Relaxed surfaces of MnMoO4 (C2/m)

Miller indices refer to the conventional cell with roughly a = 10.5 Å, b = 9.5 Å, c = 7.1 Å, beta = 106.3°. A slab's termination, or an adsorbate's site, needn't be the most stable one. Unless it was free, the lattice is the bulk crystal's, which may come from another functional.

A (001) slab (16 Mn, 16 Mo and 64 O atoms), relaxed in r2SCAN with the first 46 atoms held:
96
Lattice="9.4629 0 0 0 10.4676 0 0 0 28.545" pbc="T T F"
O 3.286 4.022 11.79
O 6.177 4.022 11.79
O 1.445 9.256 11.79
O 8.018 9.256 11.79
O 4.731 1.415 12.084
O 0 6.649 12.084
Mn 0 0.388 12.167
Mn 4.731 5.622 12.167
O 1.378 1.949 12.367
O 8.085 1.949 12.367
O 3.353 7.182 12.367
O 6.11 7.182 12.367
Mo 2.369 3.184 13.105
Mo 7.094 3.184 13.105
Mo 2.363 8.418 13.105
Mo 7.1 8.418 13.105
O 1.378 4.42 13.842
O 8.085 4.42 13.842
O 3.353 9.654 13.842
O 6.11 9.654 13.842
Mn 4.731 0.747 14.042
Mn 0 5.981 14.042
O 4.731 4.954 14.125
O 0 10.188 14.125
O 3.286 2.347 14.42
O 6.177 2.347 14.42
O 1.445 7.58 14.42
O 8.018 7.58 14.42
Mo 4.731 5.172 15.875
Mo 0 10.406 15.875
O 1.451 0.8 16.317
O 4.731 0.752 16.268
O 8.012 0.8 16.317
O 0 5.986 16.268
O 3.28 6.034 16.317
O 6.183 6.034 16.317
Mn 2.993 2.16 16.522
Mn 6.47 2.16 16.522
Mn 1.739 7.394 16.522
Mn 7.724 7.394 16.522
O 1.451 3.52 16.728
O 8.012 3.52 16.728
O 3.28 8.753 16.728
O 6.183 8.753 16.728
O 4.731 3.567 16.776
O 0 8.801 16.776
O 0 1.562 7.306
O 4.731 6.795 7.307
Mo 0 1.99 8.942
Mo 4.731 7.224 8.943
O 1.486 2.903 9.286
O 7.977 2.903 9.286
O 3.246 8.137 9.287
O 6.217 8.137 9.287
O 4.731 2.889 9.541
O 0 8.123 9.541
O 3.27 0.401 9.824
O 6.193 0.401 9.824
Mn 2.976 4.195 9.759
Mn 6.486 4.195 9.759
O 1.462 5.635 9.824
O 8.001 5.635 9.824
Mn 1.755 9.429 9.759
Mn 7.708 9.429 9.759
O 0 0.374 9.906
O 4.731 5.608 9.907
Mo 4.731 1.247 10.311
Mo 0 6.481 10.311
Mo 0 4.377 17.165
Mo 4.731 9.611 17.165
O 3.286 2.057 18.701
O 6.177 2.057 18.701
O 1.446 7.291 18.701
O 8.017 7.291 18.701
Mn 4.731 3.624 18.915
O 0 4.57 18.9
Mn 0 8.858 18.915
O 4.731 9.803 18.9
O 3.381 5.14 19.269
O 6.082 5.14 19.269
O 1.351 10.374 19.269
O 8.112 10.374 19.269
Mo 2.341 1.172 19.999
Mo 7.122 1.172 19.999
Mo 2.391 6.406 19.999
Mo 7.072 6.406 19.999
O 1.385 2.411 20.807
O 8.078 2.411 20.807
O 3.347 7.645 20.806
O 6.116 7.645 20.806
Mn 0 3.99 20.872
Mn 4.731 9.224 20.872
O 3.364 0.358 21.164
O 6.099 0.358 21.164
O 1.368 5.592 21.164
O 8.095 5.592 21.164
